Relaxed surfaces of PdTe5 (P2/m)

Miller indices refer to the conventional cell with roughly a = 5.2 Å, b = 4.2 Å, c = 8.1 Å, beta = 90.2°. A slab's termination, or an adsorbate's site, needn't be the most stable one. Unless it was free, the lattice is the bulk crystal's, which may come from another functional.

A (311) slab (7 Pd and 35 Te atoms), relaxed in r2SCAN+rVV10:
42
Lattice="9.0684 0 0 3.4757 12.2157 0 0 0 27.0454" pbc="T T F"
Te 7.427 0.534 7.322
Te 8.873 2.613 8.435
Te 5.05 3.481 8.849
Te 4.884 0.316 8.871
Pd 0.22 0.134 9.165
Te 4.357 6.239 9.518
Te 3.493 9.768 9.51
Te 7.496 6.221 10.106
Te 2.638 3.408 10.456
Pd 7.224 3.425 10.487
Te 2.35 0.513 10.633
Te 7.008 0.704 11.107
Te 10.571 9.724 11.608
Te 9.835 6.518 11.711
Te 5.348 9.53 11.656
Pd 5.566 6.681 11.912
Te 9.227 3.543 12.275
Te 5.398 3.971 12.36
Te 4.991 0.841 13.233
Te 8.869 0.732 13.356
Pd 3.409 10.013 13.523
Te 7.943 10.013 13.523
Te 3.541 7.079 13.69
Te 7.42 6.97 13.812
Te 7.012 3.839 14.685
Te 3.183 4.268 14.77
Pd 6.845 1.13 15.133
Te 2.575 1.293 15.334
Te 5.315 10.303 15.438
Te 10.538 10.496 15.39
Te 5.403 7.107 15.938
Te 10.06 7.298 16.413
Pd 5.186 4.386 16.558
Te 9.772 4.403 16.59
Te 4.914 1.589 16.94
Te 8.053 1.572 17.527
Te 3.324 10.258 17.535
Pd 3.122 7.676 17.88
Te 7.36 4.33 18.196
Te 7.526 7.495 18.175
Te 3.537 5.197 18.61
Te 4.983 7.277 19.723

A (011) slab (4 Pd and 20 Te atoms), relaxed in r2SCAN+rVV10:
24
Lattice="5.1508 0 0 -0.1179 9.0676 0 0 0 28.1078" pbc="T T F"
Te 3.401 3.269 7.215
Te 3.652 0.4 7.379
Te 4.791 6.802 8.486
Pd 0.046 2.017 8.707
Te 1.641 3.971 9.474
Te 1.46 0.143 9.89
Te 3.472 1.959 11
Te 3.75 6.995 11.016
Te 0.093 4.551 12.134
Pd 5.14 0.016 12.198
Te 1.488 2.079 13.184
Te 1.414 7.226 13.652
Te 3.501 9.022 14.455
Te 3.544 5.102 14.924
Pd 5.043 7.165 15.91
Te 4.94 2.63 15.974
Te 1.283 0.186 17.091
Te 1.561 5.222 17.108
Te 3.573 7.038 18.218
Te 3.392 3.21 18.633
Pd 4.987 5.163 19.401
Te 0.242 0.379 19.621
Te 1.381 6.781 20.729
Te 1.632 3.912 20.893

A (110) slab (10 Pd and 50 Te atoms), relaxed in r2SCAN+rVV10:
60
Lattice="8.0702 0 0 0.1505 13.2111 0 0 0 30.4047" pbc="T T F"
Te 4.046 12.065 7.222
Te 5.724 0.829 7.794
Te 5.716 7.223 7.913
Te 6.955 4.23 8.24
Te 7.152 10.664 8.212
Pd 8.088 13.04 8.861
Pd 8.062 6.509 8.959
Te 0.727 2.324 9.327
Te 0.979 8.929 9.333
Te 2.29 5.422 9.61
Te 2.429 12.079 9.586
Te 4.079 7.587 10.194
Te 3.91 1.278 10.379
Te 5.742 3.696 11.006
Te 5.846 10.279 10.979
Te 6.925 0.051 11.54
Te 7.081 6.716 11.557
Pd 8.038 2.55 11.948
Pd 8.154 9.191 11.998
Te 1.119 5.048 12.593
Te 1.128 11.646 12.6
Te 2.326 1.48 12.766
Te 2.38 8.089 12.906
Te 4.169 10.404 13.412
Te 4.154 3.919 13.508
Te 5.88 6.254 14.196
Te 5.843 12.932 14.184
Te 7.118 2.74 14.513
Te 7.133 9.331 14.54
Pd 8.123 5.152 15.189
Pd 8.092 11.813 15.216
Te 0.877 1.015 15.892
Te 1.013 7.634 15.864
Te 2.302 4.034 16.221
Te 2.265 10.712 16.208
Te 3.992 13.046 16.896
Te 3.976 6.562 16.993
Te 5.766 8.877 17.499
Te 5.668 2.275 17.639
Te 7.017 5.32 17.805
Te 7.026 11.917 17.811
Pd 8.062 7.774 18.407
Pd 8.027 1.205 18.456
Te 1.064 10.25 18.848
Te 1.07 3.703 18.865
Te 2.253 0.058 19.399
Te 2.299 6.686 19.426
Te 4.085 2.476 20.026
Te 4.067 9.378 20.21
Te 5.716 4.886 20.819
Te 5.855 11.543 20.795
Te 7.268 1.43 21.077
Te 7.167 8.036 21.072
Pd 8.154 10.457 21.446
Pd 0.058 3.925 21.543
Te 0.994 6.302 22.193
Te 1.191 12.735 22.165
Te 2.43 9.742 22.492
Te 2.27 2.925 22.61
Te 4.1 4.9 23.183

A (21-1) slab (5 Pd and 25 Te atoms), relaxed in r2SCAN+rVV10:
30
Lattice="9.0684 0 0 3.8401 8.9564 0 0 0 23.8575" pbc="T T F"
Te 7.779 1.963 6.861
Te 1.448 2.055 7.239
Te 4.212 0.091 7.772
Pd 3.912 8.883 7.881
Te 11.08 7.105 8.174
Te 5.947 7.292 8.154
Te 8.809 4.764 9.258
Te 3.544 5.115 9.357
Te 6.498 3.146 9.711
Pd 1.747 3.068 9.855
Te 3.841 1.404 10.386
Te 9.056 1.098 10.493
Te 5.636 8.034 11.421
Te 10.773 7.76 11.515
Pd 3.773 6.023 11.929
Te 8.307 6.023 11.929
Te 5.841 4.286 12.342
Te 1.91 4.012 12.437
Te 3.719 1.991 13.364
Te 8.934 1.685 13.471
Pd 1.959 0.021 14.002
Te 10.117 8.899 14.146
Te 4.002 6.931 14.5
Te 7.805 7.282 14.6
Te 10.667 4.753 15.703
Te 5.534 4.94 15.684
Pd 3.634 3.162 15.976
Te 8.562 2.998 16.086
Te 2.258 1.035 16.619
Te 4.996 1.126 16.996

A (31-1) slab (7 Pd and 35 Te atoms), relaxed in r2SCAN+rVV10:
42
Lattice="9.0684 0 0 -3.3418 12.1535 0 0 0 25.3157" pbc="T T F"
Te 2.016 1.702 7.245
Te 7.304 1.75 7.194
Te 0.747 12.05 7.65
Pd 0.118 0.131 8.193
Te 0.69 5.034 8.301
Te 3.403 5.323 8.712
Te -1.363 10.511 8.733
Te 3.93 10.578 8.799
Te 6.458 3.222 9.346
Pd 2.067 3.181 9.63
Te 1.575 8.278 10.24
Te 5.404 8.733 10.267
Te 0.115 1.621 10.524
Te 4.075 1.734 10.573
Te -0.719 6.777 10.994
Pd 3.592 6.711 11.084
Te -1.413 11.962 11.833
Te 1.845 4.759 11.959
Te 5.636 5.196 11.984
Te 3.608 11.636 11.978
Te 1.125 10.002 12.658
Pd 5.66 10.002 12.658
Te -0.043 2.655 13.331
Te -1.357 8.368 13.338
Te 3.748 3.092 13.357
Te 3.664 8.042 13.483
Pd 2 1.139 14.232
Te 6.312 1.074 14.322
Te 1.518 6.116 14.743
Te 5.477 6.23 14.791
Te 5.916 11.271 15.049
Te 0.676 11.727 15.076
Pd 3.525 4.669 15.686
Te -0.865 4.629 15.97
Te -1.679 9.426 16.517
Te 2.189 2.528 16.604
Te 3.613 9.493 16.583
Te 4.903 2.817 17.014
Pd 5.474 7.72 17.123
Te 1.504 7.954 17.666
Te 3.577 6.149 18.07
Te 7.357 6.101 18.122

A (211) slab (5 Pd and 25 Te atoms), relaxed in r2SCAN+rVV10:
30
Lattice="9.0684 0 0 -3.7061 9.0126 0 0 0 26.2182" pbc="T T F"
Te 7.488 0.853 7.278
Te 5.626 6.466 8.731
Te 4.468 0.259 8.88
Te -0.239 2.639 8.866
Pd 0.119 0.039 9.156
Te 5.024 2.966 9.212
Te 2.248 0.078 10.685
Pd 7.084 2.999 10.951
Te 2.619 3.142 11.009
Te -1.996 5.764 10.963
Te 7.147 0.227 11.072
Te 3.222 5.988 11.36
Te 0.082 3.114 12.731
Te 5.358 3.302 13.039
Te 0.761 6.041 13.109
Pd 5.295 6.041 13.109
Te 5.232 8.781 13.179
Te 1.44 8.968 13.487
Te -1.7 6.095 14.858
Te 7.149 2.843 15.146
Te -1.096 8.94 15.209
Pd 7.213 0.071 15.267
Te 3.519 6.319 15.255
Te 2.98 2.992 15.534
Te 0.204 0.104 17.006
Pd 5.11 3.031 17.062
Te 0.76 2.811 17.338
Te 5.467 0.431 17.352
Te 4.965 5.617 17.487
Te 6.808 2.217 18.94

A (11-3) slab (5 Pd and 25 Te atoms), relaxed in r2SCAN+rVV10:
30
Lattice="6.606 0 0 -1.2552 12.5419 0 0 0 25.0201" pbc="T T F"
Te 2.263 7.233 7.486
Te 5.593 6.068 8.148
Te 4.327 10.915 8.377
Pd 1.389 5.02 8.634
Te 3.805 4.011 8.832
Te -0.093 9.476 9.101
Te 0.374 2.777 9.626
Te 2.975 8.478 9.933
Te 2.696 1.193 10.474
Pd 5.46 7.414 10.507
Te 1.335 6.43 11.099
Te 3.95 12.026 11.331
Te 4.315 5.224 11.738
Te 0.404 10.964 12.118
Te 0.178 3.605 12.51
Pd 2.853 9.876 12.51
Te 5.301 8.787 12.902
Te 2.646 1.986 13.282
Te 1.756 7.726 13.689
Te 5.626 0.779 13.921
Te 4.265 6.016 14.546
Pd 0.246 12.337 14.513
Te 2.731 11.274 15.087
Te -0.019 4.433 15.394
Te -0.808 10.275 15.919
Te 3.156 3.198 16.188
Pd 5.572 2.189 16.386
Te 1.379 8.836 16.643
Te 1.368 1.141 16.872
Te 3.443 12.518 17.534

A (21-2) slab (12 Pd and 60 Te atoms), relaxed in r2SCAN+rVV10 with the first 26 atoms held:
72
Lattice="9.7449 0 0 -4.4244 18.2611 0 0 0 25.8728" pbc="T T F"
Te 5.236 2.008 11.004
Te -1.849 11.138 11.004
Te 6.024 5.299 11.314
Te -1.061 14.429 11.314
Te 2.718 3.461 11.921
Te 5.378 12.591 11.921
Pd 3.449 6.062 11.97
Te 4.18 8.662 12.019
Pd -3.636 15.192 11.97
Te -2.905 17.793 12.019
Te 0.874 6.824 12.627
Te 3.534 15.955 12.627
Te 8.747 0.985 12.936
Te 1.662 10.115 12.936
Te -0.21 4.276 13.246
Te 2.451 13.406 13.246
Te 6.229 2.438 13.854
Pd 6.96 5.039 13.902
Te -0.856 11.568 13.854
Pd -0.125 14.169 13.902
Te 7.691 7.639 13.951
Te 0.606 16.77 13.951
Te 4.385 5.801 14.559
Te -2.7 14.932 14.559
Te 5.173 9.092 14.869
Te -1.911 18.223 14.869
Te 8.333 4.733 7.301
Te -1.068 7.452 7.663
Te 1.579 16.277 7.772
Te 4.39 1.528 8.084
Te 5.272 5.785 8.08
Te 6.933 10.76 8.125
Te -1.811 14.852 8.208
Pd 6.206 8.221 8.325
Pd -0.835 17.264 8.349
Te 2.023 2.883 8.73
Te 3.714 9.02 8.676
Te 4.534 12.09 8.672
Te -3.303 18.142 8.67
Te 2.754 6.322 9.267
Te 5.397 15.439 9.257
Te 1.765 14.019 9.363
Te -0.665 4.522 9.989
Te 7.79 0.662 10.118
Te 0.607 9.706 10.056
Pd -0.139 7.133 10.16
Pd 2.603 16.393 10.215
Te 7.013 7.962 11.033
Te -0.07 17.111 11.074
Te 3.396 3.139 14.84
Te 6.054 12.25 14.799
Pd 0.803 3.967 15.712
Pd 3.381 12.968 15.658
Te 0.057 1.394 15.817
Te 2.619 10.438 15.755
Te 1.329 6.578 15.883
Te 4.22 15.342 16.509
Te 7.655 4.778 16.606
Te 0.587 13.922 16.615
Te -1.359 8.217 17.143
Te 6.695 2.08 17.197
Te -0.457 11.219 17.203
Te 1.45 17.271 17.201
Pd 4.203 2.879 17.548
Pd -2.926 12.097 17.524
Te 3.476 0.34 17.748
Te -1.949 14.509 17.665
Te 5.137 5.315 17.793
Te 6.019 9.573 17.789
Te 4.405 13.084 18.101
Te 1.732 3.649 18.21
Te 2.076 6.367 18.571

A (111) slab (5 Pd and 25 Te atoms), relaxed in r2SCAN+rVV10:
30
Lattice="6.606 0 0 2.4978 8.7176 0 0 0 29.5807" pbc="T T F"
Te 8.35 7.019 7.139
Te 4.905 8.074 7.98
Te 7.739 4.776 8.583
Pd 2.557 8.71 9
Te 4.194 0.661 9.728
Te 5.405 5.714 10.049
Te 1.099 1.885 10.492
Te 2.402 6.706 11.003
Te 5.442 3.165 11.718
Pd 6.509 7.489 11.825
Te 4.023 8.197 12.831
Te 2.845 4.547 13.006
Te 5.082 0.537 13.548
Te 6.394 5.574 13.838
Te 2.675 1.918 14.79
Pd 3.924 6.277 14.79
Te 8.061 6.98 15.743
Te 6.875 3.299 16.033
Te 5.004 8.006 16.575
Te 3.825 4.357 16.749
Pd 7.946 5.064 17.756
Te 6.515 0.671 17.863
Te 5.446 5.848 18.578
Te 4.252 1.951 19.088
Te 2.444 6.84 19.532
Te 1.157 3.175 19.852
Pd 5.292 3.843 20.581
Te 6.716 7.777 20.998
Te 2.943 4.48 21.601
Te 6.105 5.534 22.442

A (10-1) slab (8 Pd and 40 Te atoms), relaxed in r2SCAN+rVV10:
48
Lattice="8.2723 0 0 0 9.5102 0 0 0 31.7617" pbc="T T F"
Te 6.204 4.049 7.387
Te 6.204 6.767 7.632
Te 2.068 7.444 7.737
Te 0.034 0.045 9.207
Te 4.102 0.045 9.207
Te 0.249 4.205 9.306
Te 3.887 4.205 9.306
Pd 0.028 6.888 9.433
Pd 4.109 6.888 9.433
Te 6.204 0.732 11.096
Te 6.204 6.897 11.191
Te 2.068 6.938 11.257
Te 2.068 0.88 11.569
Te 2.068 4.173 11.733
Te 6.204 4.114 11.863
Te 4.146 1.419 13.571
Te 8.262 1.419 13.571
Pd 4.199 4.098 13.718
Pd 8.21 4.098 13.718
Te 4.166 6.792 13.784
Te 8.242 6.792 13.784
Te 2.068 4.057 15.45
Te 6.204 4.075 15.669
Te 2.068 7.418 15.804
Te 6.204 7.483 15.957
Te 2.068 1.316 16.092
Te 6.204 1.334 16.311
Pd 0.063 1.292 18.044
Pd 4.073 1.292 18.044
Te 0.03 8.109 17.978
Te 4.106 8.109 17.978
Te 0.01 3.972 18.191
Te 4.126 3.972 18.191
Te 2.068 1.277 19.899
Te 6.204 1.218 20.029
Te 6.204 4.511 20.193
Te 6.204 7.963 20.505
Te 2.068 8.005 20.57
Te 2.068 4.659 20.666
Pd 4.164 8.013 22.328
Pd 8.245 8.013 22.328
Te 4.385 1.186 22.456
Te 8.023 1.186 22.456
Te 4.17 5.346 22.555
Te 8.238 5.346 22.555
Te 6.204 7.457 24.025
Te 2.068 8.134 24.13
Te 2.068 1.342 24.375

A (21-2) slab (6 Pd and 30 Te atoms), relaxed in r2SCAN+rVV10 with the first 14 atoms held:
36
Lattice="9.5102 0 0 -2.7259 9.3559 0 0 0 25.5634" pbc="T T F"
Te -0.012 4.628 10.695
Te 6.118 4.465 11.004
Te 2.738 4.301 11.314
Te 5.427 1.641 11.921
Te 0.024 1.59 12.019
Pd 2.726 1.616 11.97
Te -0.012 8.286 12.627
Te 6.118 8.122 12.936
Te 2.738 7.959 13.246
Pd 2.726 5.273 13.902
Te 5.427 5.299 13.854
Te 0.024 5.247 13.951
Te 2.714 2.587 14.559
Te -0.666 2.423 14.869
Te 0.053 6.163 7.359
Te 2.787 6.21 7.361
Te 2.585 3.414 7.816
Te 6.824 3.597 8.068
Pd -0.024 3.596 8.175
Te -0.075 0.998 8.662
Te 6.11 0.97 8.859
Te 2.651 0.629 9.368
Te 6.799 7.199 10.097
Pd -0.011 7.267 10.064
Te 2.698 7.384 10.097
Te 5.517 2.219 14.88
Te 0.022 9.008 15.651
Pd 2.706 8.974 15.755
Te 5.429 9.023 15.8
Te 2.691 6.254 16.494
Te -0.768 6.113 16.633
Te 5.327 5.845 17.245
Pd 5.639 3.28 17.545
Te 8.239 3.494 17.662
Te 3.266 2.373 18.215
Te 5.408 0.724 18.259
